Relaxed structures from a DFT study of a free-standing (111) film of 5 cation layers cut from polar orthorhombic (Pca21) ZrO2; polar axis c, with 4 × (O replaced by 2 F) on each face per 46 Å² cell

They can include metastable forms, forms that only their symmetry keeps from distorting, and reference structures, such as a clean host or a free molecule. Many lattices were held, and may come from another functional. Learned potentials proposed many of the starting structures, and made any amorphous part.

A film (16 F, 32 O and 20 Zr atoms), relaxed in r2SCAN+rVV10:
68
Lattice="7.1749 0 0 3.5716 6.3778 0 0 0 31.2" pbc="T T F"
F 3.344 4.778 7.011
F 5.991 1.624 7.684
F 8.147 3.195 8.029
F 5.728 4.421 8.155
F 8.641 5.713 8.359
F 1.037 0.285 8.463
O 3.675 2.669 8.79
Zr 3.526 4.785 8.875
Zr 5.202 1.31 9.391
Zr 1.915 1.9 9.36
Zr 7.22 4.626 9.489
O 3.393 0.267 9.939
F 6.805 2.604 9.982
O 9.107 3.88 10.165
O 6.485 0.014 10.393
F 5.05 4.675 10.393
O 1.606 1.532 11.335
O 4.64 2.086 11.326
O 7.164 4.603 11.631
Zr 3.452 0.481 12.208
Zr 7.14 0.25 12.408
Zr 8.831 3.436 12.406
Zr 5.347 3.688 12.404
O 3.367 4.495 12.447
O 6.943 2.276 13.033
O 5.4 5.833 13.001
O 5.173 0.038 13.106
O 2.922 2.064 13.457
O 8.247 4.03 14.305
O 5.161 3.561 14.402
O 7.202 0.204 14.669
O 3.376 0.094 15.204
Zr 7.032 2.482 15.257
Zr 8.935 5.732 15.273
Zr 3.552 2.262 15.421
Zr 5.235 5.454 15.416
O 5.372 1.445 15.907
O 3.302 4.289 15.995
O 1.605 1.944 16.104
O 6.479 4.066 16.514
O 8.652 5.645 17.318
O 4.757 5.983 17.356
O 3.64 2.178 17.64
O 6.9 2.025 18.085
Zr 3.389 4.405 18.113
Zr 1.732 1.42 18.247
Zr 5.235 1.015 18.386
O 8.835 3.467 18.575
Zr 7.014 4.327 18.567
O 5.039 3.971 19.239
O 3.313 0.027 19.256
O 10.01 5.848 19.432
F 1.079 1.17 20.217
O 5.305 1.449 20.444
F 3.14 2.516 20.353
O 7.138 3.778 20.62
Zr 3.409 0.69 21.307
Zr 5.174 3.455 21.328
Zr 10.269 6.359 21.351
F 5.319 5.724 21.548
O 3.269 4.396 21.902
O 8.353 5.802 22.019
Zr 8.438 3.674 22.325
F 6.993 1.656 22.458
F 2.149 1.741 22.562
F 4.456 2.04 22.638
F 6.34 3.984 22.958
F 8.607 3.888 24.189

A film (16 F, 32 O and 20 Zr atoms), relaxed in r2SCAN+rVV10:
68
Lattice="7.1749 0 0 3.5716 6.3778 0 0 0 31" pbc="T T F"
F 3.418 4.698 7
F 5.959 1.517 7.294
F 5.841 4.463 7.849
F 8.141 3.103 7.877
F 8.597 5.661 8.161
F 0.985 0.296 8.342
O 3.748 2.592 8.67
Zr 3.62 4.741 8.879
Zr 5.255 1.22 9.013
Zr 1.951 1.873 9.184
Zr 7.144 4.586 9.321
O 3.459 0.267 9.796
F 6.77 2.514 9.79
O 9.107 3.813 10.02
O 6.417 0.007 10.25
O 5.162 4.584 10.205
F 4.646 2.067 11.134
O 1.627 1.467 11.167
O 7.246 4.626 11.528
Zr 3.43 0.388 12.018
Zr 7.134 0.241 12.212
Zr 8.862 3.386 12.216
Zr 5.404 3.793 12.183
O 3.381 4.495 12.263
O 6.93 2.291 12.793
O 5.18 0.112 12.92
O 5.421 5.817 12.865
O 2.987 2.045 13.232
O 8.283 4.022 14.11
O 5.18 3.579 14.209
O 7.213 0.212 14.47
O 3.389 0.093 15.018
Zr 7.035 2.492 15.051
Zr 8.945 5.738 15.081
Zr 3.568 2.269 15.214
Zr 5.243 5.452 15.24
O 5.383 1.454 15.712
O 3.317 4.294 15.806
O 1.614 1.945 15.897
O 6.502 4.068 16.323
O 8.672 5.652 17.123
O 4.768 5.983 17.175
O 3.649 2.182 17.443
O 6.911 2.025 17.893
Zr 3.396 4.406 17.923
Zr 1.742 1.426 18.048
Zr 5.244 1.021 18.194
O 8.842 3.471 18.381
Zr 7.022 4.33 18.38
O 5.049 3.97 19.048
O 3.326 0.03 19.061
O 10.015 5.848 19.243
F 1.091 1.17 20.02
F 3.15 2.521 20.159
O 5.314 1.453 20.253
O 7.147 3.78 20.43
Zr 3.418 0.693 21.112
Zr 5.182 3.456 21.138
Zr 10.279 6.362 21.159
F 5.329 5.724 21.351
O 3.278 4.399 21.712
O 8.361 5.806 21.827
Zr 8.447 3.678 22.135
F 7 1.661 22.265
F 2.156 1.743 22.365
F 4.463 2.042 22.448
F 6.349 3.988 22.768
F 8.616 3.886 24

A film (16 F, 32 O and 20 Zr atoms), relaxed in r2SCAN+rVV10:
68
Lattice="7.1749 0 0 3.5716 6.3778 0 0 0 31.3" pbc="T T F"
F 3.356 4.78 7.017
F 6.004 1.628 7.685
F 8.161 3.199 8.031
F 5.741 4.425 8.158
F 8.653 5.717 8.362
F 1.052 0.288 8.467
O 3.689 2.672 8.797
Zr 3.54 4.789 8.881
Zr 5.216 1.313 9.392
Zr 1.927 1.905 9.365
Zr 7.233 4.628 9.49
O 3.407 0.27 9.943
F 6.82 2.605 9.981
O 9.12 3.886 10.168
O 6.5 0.017 10.394
F 5.066 4.676 10.396
O 1.62 1.539 11.339
O 4.662 2.085 11.328
O 7.176 4.601 11.634
Zr 3.469 0.481 12.206
Zr 7.151 0.252 12.409
Zr 8.845 3.442 12.411
Zr 5.361 3.69 12.407
O 3.386 4.495 12.444
O 6.957 2.276 13.042
O 5.414 5.84 13
O 5.187 0.028 13.106
O 2.947 2.067 13.452
O 8.271 4.027 14.311
O 5.181 3.58 14.408
O 7.213 0.196 14.673
O 3.39 0.091 15.202
Zr 7.046 2.481 15.265
Zr 8.943 5.736 15.287
Zr 3.565 2.264 15.412
Zr 5.247 5.464 15.41
O 5.377 1.45 15.867
O 3.309 4.286 15.998
O 1.624 1.926 16.095
O 6.527 4.084 16.512
O 8.688 5.665 17.352
O 4.778 5.965 17.361
O 3.651 2.162 17.638
O 6.919 2.004 18.025
Zr 3.398 4.394 18.106
Zr 1.742 1.405 18.231
Zr 5.249 1.04 18.446
Zr 7.037 4.332 18.546
O 8.846 3.459 18.594
O 5.076 3.905 19.171
O 3.311 0.03 19.269
O 10.074 5.799 19.489
F 1.088 1.308 20.212
O 5.402 1.443 20.441
F 3.232 2.55 20.425
O 7.116 3.764 20.654
Zr 3.29 0.602 21.342
Zr 5.182 3.505 21.278
Zr 6.758 0.041 21.358
O 5.173 5.697 21.509
O 8.351 5.765 22
F 3.168 4.342 22.075
F 6.997 1.717 22.51
Zr 8.247 3.644 22.456
F 2.14 1.841 22.604
F 4.463 2.07 22.592
F 6.289 3.979 23.048
F 8.587 3.994 24.283

A film (16 F, 32 O and 20 Zr atoms), relaxed in r2SCAN+rVV10:
68
Lattice="7.1749 0 0 3.5716 6.3778 0 0 0 30.7" pbc="T T F"
F 3.339 4.771 7.003
F 6 1.611 7.682
F 8.159 3.188 8.015
F 5.738 4.403 8.137
F 1.071 0.27 8.44
F 8.629 5.712 8.354
O 3.678 2.657 8.8
Zr 3.535 4.779 8.864
Zr 5.203 1.298 9.386
Zr 1.909 1.895 9.353
Zr 7.214 4.616 9.487
O 3.4 0.254 9.96
F 6.827 2.583 9.96
O 9.103 3.89 10.149
O 6.527 0.005 10.356
F 5.073 4.646 10.372
O 1.621 1.556 11.335
O 4.702 2.048 11.33
O 7.156 4.569 11.65
Zr 3.462 0.475 12.226
Zr 7.127 0.24 12.368
Zr 8.852 3.442 12.39
Zr 5.334 3.684 12.414
O 3.39 4.487 12.372
O 5.375 5.862 12.972
O 6.955 2.258 13.065
O 8.763 6.333 13.071
O 3.005 2.089 13.431
O 8.412 3.943 14.34
O 5.151 3.634 14.407
O 7.155 0.144 14.682
O 3.406 0.081 15.079
Zr 7.051 2.426 15.222
Zr 8.901 5.713 15.288
Zr 3.501 2.296 15.432
Zr 5.242 5.519 15.422
O 5.329 1.503 15.882
O 1.602 1.751 16.038
O 3.35 4.301 16.137
O 6.66 4.107 16.352
O 8.633 5.768 17.336
O 5.036 5.844 17.469
O 3.542 2.09 17.689
O 6.953 1.991 17.929
Zr 3.455 4.426 18.227
Zr 7.053 4.406 18.32
Zr 5.233 1.136 18.411
Zr 1.675 1.385 18.381
O 8.832 3.516 18.448
O 5.231 3.603 19.026
O 6.972 6.359 19.285
O 10.215 6.071 19.354
O 1.231 1.632 20.433
F 3.266 3.453 20.352
O 7.25 4.065 20.549
O 5.155 1.407 20.641
F 5.033 5.488 20.822
Zr 5.35 3.422 21.197
Zr 6.962 0.38 21.337
Zr 7.217 6.129 21.301
Zr 8.904 3.244 21.842
O 9.007 5.382 21.829
F 2.942 1.379 22.301
F 6.741 2.296 22.345
F 3.907 3.664 22.588
F 6.378 4.832 22.685
F 0.583 0.068 23.042
F 8.675 3.219 23.697

A film (16 F, 32 O and 20 Zr atoms), relaxed in r2SCAN+rVV10:
68
Lattice="7.1749 0 0 3.5716 6.3778 0 0 0 30.7" pbc="T T F"
F 3.349 4.768 7.002
F 6.001 1.616 7.684
F 8.152 3.187 8.025
F 5.737 4.412 8.152
F 8.649 5.707 8.355
F 1.048 0.276 8.454
O 3.682 2.663 8.784
Zr 3.535 4.778 8.865
Zr 5.206 1.306 9.389
Zr 1.921 1.892 9.354
Zr 7.227 4.623 9.489
O 3.403 0.263 9.936
F 6.81 2.6 9.982
O 9.115 3.875 10.156
O 6.496 0.009 10.382
F 5.063 4.674 10.386
O 1.618 1.525 11.329
O 4.647 2.083 11.323
O 7.175 4.601 11.634
Zr 3.461 0.485 12.224
Zr 7.14 0.233 12.388
Zr 8.853 3.429 12.39
Zr 5.35 3.69 12.397
O 3.382 4.493 12.41
O 6.957 2.272 13.013
O 5.401 5.834 13.004
O 5.187 0.042 13.106
O 2.929 2.064 13.466
O 8.318 4.018 14.293
O 5.14 3.561 14.389
O 7.187 0.179 14.668
O 3.394 0.097 15.192
Zr 7.054 2.444 15.174
Zr 8.928 5.724 15.304
Zr 5.237 5.456 15.413
Zr 3.529 2.276 15.467
O 5.391 1.486 15.968
O 1.576 1.902 16.09
O 3.333 4.296 16.09
O 6.589 4.062 16.392
O 8.666 5.708 17.346
O 4.876 5.921 17.388
O 3.574 2.126 17.661
O 6.957 2.047 18.186
Zr 3.455 4.463 18.244
Zr 1.729 1.385 18.338
Zr 5.225 1.11 18.4
Zr 7.083 4.338 18.374
O 8.889 3.494 18.552
O 5.18 3.68 19.054
O 6.895 6.37 19.143
O 10.141 6.074 19.409
O 1.535 1.459 20.463
O 7.281 4.235 20.536
O 5.004 1.406 20.632
F 3.221 3.629 20.634
F 4.984 5.466 20.873
Zr 3.363 0.041 21.208
Zr 6.962 0.471 21.332
Zr 5.405 3.42 21.288
Zr 8.712 3.259 21.871
F 8.878 5.56 21.876
O 6.908 2.315 22.156
F 2.826 1.498 22.524
F 6.512 5.089 22.676
F 4.327 3.514 22.859
F 3.91 6.203 23.025
F 8.817 3.613 23.698

A film (16 F, 32 O and 20 Zr atoms), relaxed in r2SCAN+rVV10:
68
Lattice="7.1749 0 0 3.5716 6.3778 0 0 0 30.7" pbc="T T F"
F 3.395 4.576 6.995
F 5.833 1.823 7.685
F 8.236 3.111 8.01
F 5.784 4.545 8.107
F 0.866 0.338 8.365
O 8.74 5.703 8.492
F 3.641 2.596 8.683
Zr 3.432 4.848 8.85
Zr 5.253 1.193 9.384
Zr 1.814 1.803 9.432
Zr 7.287 4.639 9.393
O 3.308 0.307 9.903
F 6.865 2.574 9.926
O 9.202 3.763 10.172
F 4.995 4.593 10.339
O 6.594 0.054 10.447
O 4.633 2.063 11.262
O 1.578 1.515 11.392
O 7.183 4.605 11.581
Zr 3.462 0.474 12.206
Zr 7.15 0.237 12.44
Zr 8.849 3.443 12.396
Zr 5.34 3.689 12.366
O 3.381 4.495 12.43
O 6.931 2.287 13.037
O 5.411 5.825 12.999
O 5.175 0.021 13.101
O 2.964 2.067 13.441
O 8.355 3.993 14.316
O 5.137 3.601 14.381
O 7.169 0.169 14.689
O 3.387 0.094 15.152
Zr 7.036 2.444 15.206
Zr 8.897 5.731 15.302
Zr 3.497 2.286 15.442
Zr 5.238 5.474 15.413
O 5.34 1.501 15.911
O 1.58 1.84 16.062
O 3.339 4.305 16.119
O 6.62 4.093 16.368
O 8.633 5.755 17.346
O 4.996 5.871 17.447
O 3.54 2.096 17.693
O 6.939 2.017 17.996
Zr 3.445 4.439 18.226
Zr 7.05 4.392 18.339
Zr 5.221 1.133 18.418
Zr 1.667 1.391 18.388
O 8.834 3.519 18.468
O 5.213 3.634 19.038
O 6.957 6.357 19.285
O 10.206 6.072 19.365
O 1.232 1.632 20.449
F 3.258 3.461 20.366
O 5.141 1.415 20.643
O 7.238 4.067 20.556
F 5.023 5.497 20.84
Zr 5.335 3.43 21.207
Zr 6.951 0.387 21.346
Zr 7.203 6.137 21.308
O 8.992 5.39 21.834
Zr 8.896 3.249 21.851
F 2.94 1.384 22.32
F 6.725 2.301 22.352
F 3.897 3.672 22.602
F 6.371 4.837 22.693
F 0.564 0.075 23.054
F 8.662 3.221 23.705
